Relaxed surfaces of NaCu6Ta8O24 (Pm-3)

Miller indices refer to the conventional cell with roughly a = 7.6 Å. A slab's termination, or an adsorbate's site, needn't be the most stable one. Unless it was free, the lattice is the bulk crystal's, which may come from another functional.

A (100) slab (12 Cu, 2 Na, 48 O and 16 Ta atoms, net moment 2.2 μB), relaxed in r2SCAN with the first 28 atoms held:
78
Lattice="7.5841 0 0 0 7.5841 0 0 0 28.6538" pbc="T T F"
O 3.792 1.487 12.677
O 3.792 6.097 12.677
O 1.414 0 12.771
O 6.17 0 12.771
Ta 1.91 1.91 13.124
Ta 5.674 1.91 13.124
Ta 1.91 5.674 13.124
Ta 5.674 5.674 13.124
O 2.357 3.792 13.547
O 5.227 3.792 13.547
O 0 2.263 13.62
O 0 5.321 13.62
Na 0 0 15.034
Cu 3.792 0 15.034
O 2.263 1.414 15.034
O 5.321 1.414 15.034
Cu 0 3.792 15.034
Cu 3.792 3.792 15.034
O 2.263 6.17 15.034
O 5.321 6.17 15.034
O 0 2.263 16.448
O 0 5.321 16.448
O 2.357 3.792 16.521
O 5.227 3.792 16.521
Ta 1.91 1.91 16.944
Ta 5.674 1.91 16.944
Ta 1.91 5.674 16.944
Ta 5.674 5.674 16.944
Na 0.032 0.05 7.353
Cu 3.79 7.58 7.39
O 2.377 1.297 7.558
O 5.204 1.296 7.556
O 2.444 6.164 7.564
O 5.13 6.158 7.563
Cu 3.791 4.51 7.719
Cu 0.001 3.812 8.478
O 0.001 1.985 8.784
O 0 5.64 8.776
O 2.329 3.801 8.99
O 5.258 3.8 8.994
Ta 5.6 1.884 9.25
Ta 1.988 1.887 9.254
Ta 5.636 5.779 9.348
Ta 1.949 5.78 9.352
O 1.458 0.011 9.875
O 6.126 0.01 9.874
O 3.793 1.5 9.93
O 3.792 6.136 9.981
Cu 7.583 3.763 11.231
Cu 3.793 0.031 11.309
Cu 0 0.062 11.272
O 1.458 2.346 11.3
O 6.126 2.345 11.303
O 1.452 5.209 11.294
O 6.129 5.21 11.296
O 1.47 0 17.309
O 6.192 0 17.418
O 3.783 1.533 17.503
O 3.783 6.051 17.502
Cu 7.478 3.791 18.665
Cu 0.031 0 18.847
Cu 4.096 0.001 18.85
O 1.421 2.391 18.899
O 5.959 2.398 18.931
O 1.422 5.192 18.898
O 5.959 5.185 18.93
O 1.391 -0.001 20.361
O 5.333 -0.001 20.422
Ta 1.59 1.965 20.697
Ta 5.483 1.976 20.68
Ta 1.591 5.618 20.696
Ta 5.483 5.607 20.679
O 3.457 1.798 21.019
O 3.458 5.785 21.018
O 1.542 3.792 21.321
O 5.287 3.792 21.288
O 7.25 1.798 21.353
O 7.25 5.785 21.352

A (110) slab (12 Cu, 2 Na, 48 O and 16 Ta atoms, net moment 2 μB), relaxed in r2SCAN with the first 31 atoms held:
78
Lattice="7.5841 0 0 0 10.7255 0 0 0 25.0395" pbc="T T F"
Ta 1.91 0 11.126
Ta 5.674 0 11.126
O 3.792 0.615 11.109
Cu 0 2.681 11.146
Cu 3.792 2.681 11.146
O 0 5.963 11.065
Cu 0 8.044 11.146
Cu 3.792 8.044 11.146
O 3.792 4.747 11.183
Ta 1.91 5.363 11.166
Ta 5.674 5.363 11.166
O 0 10.125 11.227
O 1.414 1.6 12.227
O 6.17 1.6 12.227
O 2.357 6.993 12.197
O 5.227 6.993 12.197
O 1.487 4.348 12.813
O 6.097 4.348 12.813
O 2.263 9.725 12.827
O 5.321 9.725 12.827
O 3.792 2.718 13.212
O 0 8.125 13.227
Na 0 0 13.827
Cu 3.792 0 13.827
Ta 1.91 2.701 13.827
Ta 5.674 2.701 13.827
Cu 0 5.363 13.827
Ta 1.91 8.024 13.827
Ta 5.674 8.024 13.827
O 0 2.601 14.428
O 3.792 8.007 14.443
O 2.249 4.216 7.556
O 5.336 4.216 7.556
O 1.455 9.579 7.56
O 6.127 9.581 7.561
O 0 2.562 7.89
Na 0.001 5.213 7.929
O 3.792 7.862 7.854
Cu 3.792 5.264 8.329
Cu 0 10.633 8.337
O 7.583 7.464 8.414
Ta 1.878 2.723 8.541
Ta 5.706 2.724 8.541
Ta 1.935 8.118 8.49
Ta 5.648 8.118 8.491
O 3.793 2.232 8.64
O 1.478 0.856 9.444
O 6.106 0.857 9.445
O 2.256 6.208 9.439
O 5.326 6.208 9.439
O 1.465 3.627 10.137
O 6.119 3.628 10.137
O 2.303 8.986 10.13
O 5.28 8.985 10.131
O 2.201 0.915 14.826
O 5.375 0.893 14.834
O 1.536 6.268 14.816
O 6.046 6.295 14.812
O 1.444 9.037 15.426
O 6.174 9.075 15.44
O 5.258 3.64 15.457
O 2.355 3.669 15.466
Ta 1.884 5.399 16.429
Ta 5.663 0.039 16.473
Ta 1.947 0.152 16.533
Ta 5.718 5.517 16.497
Cu 0.058 8.081 16.64
Cu 3.857 2.722 16.658
O 0.042 0.062 16.882
O 0.058 4.689 16.858
O 3.825 5.404 16.892
O 3.852 10.033 16.893
Cu 6.777 3.045 17.217
Cu 2.973 8.392 17.22
O 5.551 1.647 17.438
O 1.739 7.009 17.408
O 6.183 6.988 17.429
O 2.419 1.624 17.455
